Relaxed structures: Pnma LaScO3(001) on I-42d CuInSe2(110)

2 cells of LaScO3(001) on 2 of CuInSe2(110), with [010] along [1-10]; the film is strained by +1.2% and +0.4% in the plane and −0.5% along its normal. The learned potential PET-MAD placed the film on the substrate, for up to three pairs of terminations. DFT then relaxed up to 6 Å on each side of the interface, with the rest of the substrate held and the rest of the film rigid, and the same atoms of each slab alone.

The strained slab of Pnma LaScO3(001) alone (28 La, 84 O and 28 Sc atoms), relaxed in r2SCAN+rVV10:
140
Lattice="4.7131 6.689 0 -9.4933 6.689 0 0 0 32" pbc="T T F"
O -0.201 2.751 6.71
O 1.989 5.86 6.709
O -4.948 6.096 6.709
O -2.757 9.204 6.709
O -0.015 9.951 7.262
O -4.762 13.296 7.262
La 0.035 4.912 7.513
La 2.669 8.06 7.474
La -4.712 8.256 7.513
La -2.078 11.405 7.474
Sc -3.572 4.909 7.619
Sc -8.319 8.253 7.619
Sc -1.176 8.308 7.619
Sc -5.923 11.652 7.619
O -2.031 6.366 7.808
O -6.777 9.711 7.808
O -2.24 3.535 8.67
O -6.986 6.879 8.67
O 0.565 7.514 8.67
O -4.182 10.858 8.67
O 0.269 1.877 9.352
O -4.478 5.222 9.352
O 2.971 5.712 9.351
O -1.776 9.057 9.351
O 0.313 4.715 9.812
O -4.434 8.059 9.812
La 0.367 9.683 10.26
La -4.38 13.028 10.26
Sc -1.042 3.168 10.359
La 2.316 3.305 10.43
Sc -5.788 6.512 10.359
Sc 1.315 6.51 10.359
La -2.43 6.649 10.43
Sc -3.432 9.855 10.359
O 2.358 8.278 10.877
O -2.389 11.623 10.877
O -2.163 4.504 11.522
O -0.318 7.116 11.525
O -6.909 7.848 11.522
O -5.065 10.46 11.525
O 0.201 2.832 12.024
O 2.048 5.44 12.02
O -4.546 6.177 12.024
O -2.698 8.785 12.02
O -0.045 9.976 12.615
O -4.792 13.32 12.615
La -0.063 4.978 13.104
La -4.809 8.322 13.104
Sc -3.404 4.835 13.178
Sc -8.15 8.18 13.178
Sc -1.049 8.178 13.177
Sc -5.796 11.523 13.177
La 2.716 8.032 13.256
La -2.031 11.377 13.256
O -2.052 6.379 13.741
O -6.798 9.724 13.741
O -2.264 3.491 14.334
O -7.011 6.836 14.334
O 0.602 7.567 14.339
O -4.145 10.912 14.339
O 0.106 1.82 14.841
O -4.641 5.165 14.841
O 2.973 5.896 14.838
O -1.774 9.24 14.838
O 0.319 4.709 15.437
O -4.428 8.053 15.437
La 0.34 9.706 15.925
La -4.407 13.051 15.925
Sc -1.031 3.162 15.999
Sc -5.777 6.506 15.999
Sc 1.324 6.505 16
Sc -3.423 9.85 16
La 2.31 3.309 16.072
La -2.437 6.654 16.072
O 2.327 8.304 16.564
O -2.419 11.648 16.564
O -2.174 4.506 17.152
O -0.324 7.12 17.157
O -6.92 7.85 17.152
O -5.071 10.464 17.157
O 0.201 2.832 17.668
O 2.048 5.44 17.663
O -4.546 6.177 17.668
O -2.698 8.785 17.663
O -0.045 9.976 18.258
O -4.792 13.32 18.258
La -0.063 4.978 18.748
La -4.809 8.322 18.748
Sc -3.404 4.835 18.821
Sc -8.15 8.18 18.821
Sc -1.049 8.178 18.82
Sc -5.796 11.523 18.82
La 2.716 8.032 18.899
La -2.031 11.377 18.899
O -2.052 6.379 19.384
O -6.798 9.724 19.384
O -2.264 3.491 19.977
O -7.011 6.836 19.977
O 0.602 7.567 19.983
O -4.145 10.912 19.983
O 0.082 1.807 20.465
O -4.664 5.151 20.465
O 2.974 5.915 20.462
O -1.772 9.259 20.462
O 0.311 4.719 21.088
O -4.435 8.063 21.088
La 0.347 9.698 21.549
La -4.399 13.042 21.549
Sc -1.013 3.155 21.64
Sc -5.76 6.499 21.64
Sc 1.339 6.492 21.64
Sc -3.408 9.836 21.64
La 2.279 3.329 21.736
La -2.468 6.674 21.736
O 2.32 8.309 22.196
O -2.427 11.653 22.196
O -2.328 4.448 22.639
O -0.323 7.287 22.641
O -7.075 7.792 22.639
O -5.069 10.632 22.641
O 0.198 2.812 23.317
O 2.07 5.462 23.314
O -4.548 6.156 23.317
O -2.677 8.807 23.314
O 4.661 6.659 24.213
O -0.086 10.003 24.213
Sc -3.234 4.756 24.369
Sc -0.917 8.043 24.368
Sc -7.981 8.101 24.369
Sc -5.663 11.388 24.368
La 2.612 8.107 24.49
La -2.135 11.452 24.49
La -0.012 4.95 24.555
La -4.758 8.294 24.555
O -2.066 6.393 24.759
O -6.812 9.737 24.759
O -1.852 3.565 25.284
O -6.599 6.91 25.284
O 0.67 7.143 25.283
O -4.076 10.488 25.283

The interface (22 Cu, 22 In, 28 La, 84 O, 28 Sc and 44 Se atoms), relaxed in r2SCAN+rVV10:
228
Lattice="4.7131 6.689 0 -9.4933 6.689 0 0 0 56" pbc="T T F"
Se -6.941 7.616 7.337
Se 0.162 7.616 7.337
Se -2.388 4.078 7.504
Se -4.778 10.767 7.504
In -9.012 6.515 8.208
In -1.908 6.515 8.208
Cu -6.826 9.763 8.225
Cu 0.277 9.763 8.225
Cu -6.184 6.815 9.446
Cu 0.919 6.815 9.446
Se -5.91 4.343 9.549
Se 1.193 4.343 9.549
In -1.187 3.265 9.651
In -3.577 9.954 9.651
Se -3.761 7.378 9.781
Se 3.342 7.378 9.781
Se -7.209 7.451 11.55
Se -0.106 7.451 11.55
In -4.744 3.377 11.673
In 2.359 3.377 11.673
Cu -2.399 6.683 11.657
Cu 4.705 6.683 11.657
Se -2.302 4.273 11.807
Se -4.692 10.962 11.807
Se -1.115 0.937 13.598
Se -3.506 7.626 13.598
Cu -1.195 3.345 13.721
In -5.942 6.689 13.721
In 1.161 6.689 13.721
Cu -3.585 10.034 13.721
Se 1.099 4.08 13.845
Se -1.291 10.769 13.845
Se -2.453 4.08 15.643
Se -4.843 10.769 15.643
In 0 0 15.767
Cu -4.747 3.344 15.767
Cu 2.357 3.344 15.767
In -2.39 6.689 15.767
Se -7.057 7.626 15.89
Se 0.046 7.626 15.89
Se -5.862 4.282 17.689
Se 1.241 4.282 17.689
In -1.195 3.345 17.813
Cu -5.942 6.689 17.813
Cu 1.161 6.689 17.813
In -3.585 10.034 17.813
Se -3.648 7.424 17.936
Se 3.455 7.424 17.936
Se -7.199 7.424 19.735
Se -0.096 7.424 19.735
Cu 0 0 19.858
In -4.747 3.344 19.858
In 2.357 3.344 19.858
Cu -2.39 6.689 19.858
Se -2.31 4.282 19.982
Se -4.701 10.971 19.982
Se -1.115 0.937 21.78
Se -3.506 7.626 21.78
Cu -1.195 3.345 21.904
In -5.942 6.689 21.904
In 1.161 6.689 21.904
Cu -3.585 10.034 21.904
Se 1.099 4.08 22.027
Se -1.291 10.769 22.027
Se -2.539 4.091 23.734
Se -4.793 10.774 23.834
In -2.355 6.694 23.943
Cu -7.047 9.968 23.87
In 4.686 6.694 24
Cu -4.855 3.449 24.068
Se -7.059 7.591 24.076
Se 0.045 7.72 24.055
Se 1.236 4.473 25.575
In -1.093 3.349 25.745
Cu -5.941 6.75 26.032
Cu 1.172 6.868 26.005
In -3.547 9.98 25.986
Se -5.843 4.301 26.11
Se -3.642 7.401 26.091
Se 3.518 7.455 26.264
In 2.216 3.556 27.726
In 0.408 9.624 27.811
Se -2.15 4.353 27.86
Se -7.066 7.716 27.911
Cu -9.22 6.642 28.067
Cu -2.437 6.804 28.087
Se -0.053 7.117 28.092
Se -4.763 10.864 28.12
O 1.457 4.192 29.611
O -3.307 7.524 29.736
O -4.279 3.154 29.959
O -8.998 6.477 30.124
Sc -0.029 5.278 30.713
Sc -4.775 8.609 30.726
La 1.224 2.016 30.818
Sc -2.601 2.183 30.871
O -1.557 3.938 30.86
La -3.532 5.427 30.858
La 3.287 5.435 30.884
Sc -7.359 5.505 30.884
O -6.294 7.251 30.934
La -1.48 8.702 30.87
O 1.34 6.931 31.186
O -3.374 10.238 31.158
O -0.851 1.479 31.945
O -6.168 9.746 31.928
O -5.573 4.801 31.952
O -1.427 6.365 31.956
O 0.773 4.303 32.245
O -3.988 7.684 32.315
O -3.298 2.766 32.611
O -8.038 6.051 32.663
O 3.422 5.464 33.2
O -1.297 8.781 33.19
La -1.154 3.524 33.495
La -5.914 6.85 33.505
Sc -0.094 0.383 33.64
Sc -4.85 3.728 33.633
Sc 2.248 3.797 33.633
La 0.931 7.179 33.631
La -3.817 10.497 33.623
Sc -2.501 7.141 33.66
O 1.075 2.098 34.041
O -3.675 5.445 34.053
O 3.008 7.812 34.747
O -1.744 11.139 34.753
O 1.166 5.082 34.86
O -3.548 8.437 34.893
O -1.23 6.759 35.274
O 0.605 9.376 35.279
O -5.976 10.104 35.274
O -4.142 12.721 35.279
O -1.458 3.86 35.869
O -6.205 7.205 35.869
Sc -2.461 2.063 36.432
Sc -7.207 5.408 36.432
Sc -0.103 5.41 36.432
La 3.243 5.558 36.359
Sc -4.85 8.755 36.432
La -1.504 8.903 36.359
La 1.301 1.914 36.511
La -3.446 5.258 36.511
O 1.253 6.96 36.996
O -3.493 10.304 36.996
O -0.812 1.443 37.588
O 1.027 4.061 37.594
O -5.558 4.787 37.588
O -3.719 7.405 37.594
O -3.187 3.117 38.095
O -1.347 5.735 38.092
O -7.934 6.462 38.095
O -6.094 9.08 38.092
O 3.624 5.289 38.691
O -1.123 8.634 38.691
La -1.075 3.588 39.179
La -5.822 6.932 39.179
Sc -0.086 0.392 39.254
Sc -4.833 3.736 39.254
Sc 2.27 3.738 39.255
Sc -2.476 7.083 39.255
La 0.865 7.23 39.327
La -3.881 10.575 39.327
O 0.915 2.188 39.819
O -3.832 5.533 39.819
O 1.137 5.084 40.411
O 2.977 7.705 40.406
O -3.61 8.428 40.411
O -1.77 11.049 40.406
O -1.23 6.759 40.917
O 0.605 9.376 40.922
O -5.976 10.104 40.917
O -4.142 12.721 40.922
O -1.458 3.86 41.513
O -6.205 7.205 41.513
La 3.243 5.558 42.002
La -1.504 8.903 42.002
Sc -2.461 2.063 42.075
Sc -7.207 5.408 42.075
Sc -0.103 5.41 42.075
Sc -4.85 8.755 42.075
La 1.301 1.914 42.154
La -3.446 5.258 42.154
O 1.253 6.96 42.639
O -3.493 10.304 42.639
O -0.812 1.443 43.231
O 1.027 4.061 43.237
O -5.558 4.787 43.231
O -3.719 7.405 43.237
O -1.389 5.694 43.68
O -6.136 9.038 43.68
O -3.171 3.096 43.759
O -7.918 6.441 43.759
O 3.586 5.344 44.312
O -1.161 8.688 44.312
Sc -0.067 0.361 44.892
La -1.075 3.577 44.859
Sc -4.814 3.706 44.892
Sc 2.28 3.747 44.868
La -5.822 6.922 44.859
Sc -2.467 7.091 44.868
La 0.935 7.195 44.958
La -3.812 10.54 44.958
O 0.948 2.166 45.433
O -3.798 5.51 45.433
O 3 7.887 45.938
O -1.747 11.232 45.938
O 1.18 4.94 46.202
O -0.985 6.783 46.242
O -3.567 8.285 46.202
O -5.732 10.127 46.242
O 0.62 9.431 46.661
O -4.127 12.775 46.661
O -1.455 3.85 47.428
O -6.201 7.195 47.428
Sc -2.345 1.887 47.69
La 1.133 1.852 47.735
Sc -7.092 5.231 47.69
La -3.614 5.197 47.735
Sc -0.33 5.677 47.712
Sc -5.077 9.021 47.712
La 3.217 5.444 47.767
La -1.53 8.788 47.767
O 1.247 6.892 48.139
O -3.5 10.237 48.139
O -0.78 1.013 48.604
O -5.527 4.357 48.604
O -1.914 6.58 48.665
O -6.661 9.924 48.665

The strained slab of Pnma LaScO3(001) alone (28 La, 84 O and 28 Sc atoms), relaxed in r2SCAN+rVV10:
140
Lattice="4.7131 6.689 0 -9.4933 6.689 0 0 0 32" pbc="T T F"
O -4.114 3.112 6.638
O 1.726 4.234 6.595
O -8.86 6.457 6.638
O -3.021 7.578 6.594
O -1.425 3.921 7.126
O -6.171 7.265 7.126
La 1.341 2.028 7.509
Sc 0.146 5.144 7.532
La -3.406 5.373 7.509
La 3.436 5.614 7.521
Sc -4.601 8.489 7.533
La -1.31 8.958 7.521
Sc -2.55 2.242 7.55
Sc -7.296 5.586 7.55
O 1.258 6.978 7.818
O -3.489 10.322 7.818
O -0.811 1.387 8.591
O -5.558 4.732 8.591
O 0.806 4.046 9.016
O -1.333 5.909 9.04
O -3.941 7.391 9.016
O -6.079 9.254 9.04
O -3.195 2.94 9.298
O -7.942 6.285 9.297
O 3.588 5.33 9.833
O -1.159 8.675 9.833
La -1.129 3.624 10.293
La -5.876 6.968 10.293
Sc -0.084 0.422 10.363
Sc 2.283 3.732 10.388
Sc -4.83 3.766 10.363
Sc -2.463 7.077 10.388
La 0.889 7.229 10.377
La -3.858 10.574 10.377
O 1.008 2.113 10.918
O -3.739 5.458 10.918
O 2.985 7.747 11.48
O -1.761 11.092 11.48
O 1.184 5.12 11.563
O -3.562 8.464 11.563
O -1.212 6.761 12.021
O 0.623 9.379 12.026
O -5.958 10.106 12.021
O -4.124 12.723 12.026
O -1.44 3.862 12.616
O -6.187 7.207 12.616
La 3.26 5.561 13.106
La -1.486 8.905 13.106
Sc -2.443 2.065 13.179
Sc -7.189 5.41 13.179
Sc -0.085 5.412 13.179
Sc -4.832 8.757 13.179
La 1.319 1.916 13.257
La -3.428 5.261 13.257
O 1.271 6.962 13.743
O -3.475 10.306 13.743
O -0.794 1.445 14.335
O 1.045 4.063 14.341
O -5.54 4.789 14.335
O -3.701 7.408 14.341
O -3.169 3.119 14.842
O -1.329 5.737 14.839
O -7.916 6.464 14.842
O -6.076 9.082 14.839
O 3.642 5.291 15.438
O -1.105 8.636 15.438
La -1.057 3.59 15.926
La -5.804 6.934 15.926
Sc -0.068 0.394 16
Sc -4.815 3.738 16
Sc 2.288 3.74 16.002
Sc -2.458 7.085 16.002
La 0.883 7.232 16.074
La -3.863 10.577 16.074
O 0.933 2.19 16.566
O -3.814 5.535 16.566
O 1.155 5.086 17.158
O 2.995 7.707 17.153
O -3.592 8.431 17.158
O -1.752 11.051 17.153
O -1.212 6.761 17.664
O 0.623 9.379 17.669
O -5.958 10.106 17.664
O -4.124 12.723 17.669
O -1.44 3.862 18.259
O -6.187 7.207 18.259
La 3.26 5.561 18.749
La -1.486 8.905 18.749
Sc -2.443 2.065 18.822
Sc -7.189 5.41 18.822
Sc -0.085 5.412 18.822
Sc -4.832 8.757 18.822
La 1.319 1.916 18.901
La -3.428 5.261 18.901
O 1.271 6.962 19.386
O -3.475 10.306 19.386
O -0.794 1.445 19.978
O 1.045 4.063 19.984
O -5.54 4.789 19.978
O -3.701 7.408 19.984
O -1.371 5.696 20.427
O -6.118 9.04 20.427
O -3.153 3.098 20.505
O -7.9 6.443 20.505
O 3.603 5.346 21.058
O -1.143 8.69 21.058
Sc -0.049 0.363 21.639
La -1.057 3.579 21.606
Sc -4.796 3.708 21.639
Sc 2.298 3.749 21.615
La -5.804 6.924 21.606
Sc -2.449 7.093 21.615
La 0.953 7.197 21.705
La -3.794 10.542 21.705
O 0.966 2.168 22.18
O -3.78 5.512 22.18
O -1.695 1.2 22.685
O -6.442 4.545 22.685
O 1.198 4.942 22.949
O -3.549 8.287 22.949
O -0.967 6.785 22.988
O -5.714 10.129 22.988
O 0.638 9.433 23.407
O -4.109 12.777 23.407
O -1.437 3.852 24.175
O -6.183 7.197 24.175
Sc -2.328 1.889 24.437
Sc -7.074 5.233 24.437
La 1.15 1.854 24.482
La -3.596 5.199 24.482
La 3.235 5.446 24.514
Sc -0.312 5.679 24.459
La -1.511 8.79 24.514
Sc -5.059 9.023 24.459
O 1.265 6.894 24.886
O -3.482 10.239 24.886
O -0.762 1.015 25.351
O -5.509 4.359 25.351
O -1.896 6.582 25.411
O -6.643 9.926 25.411
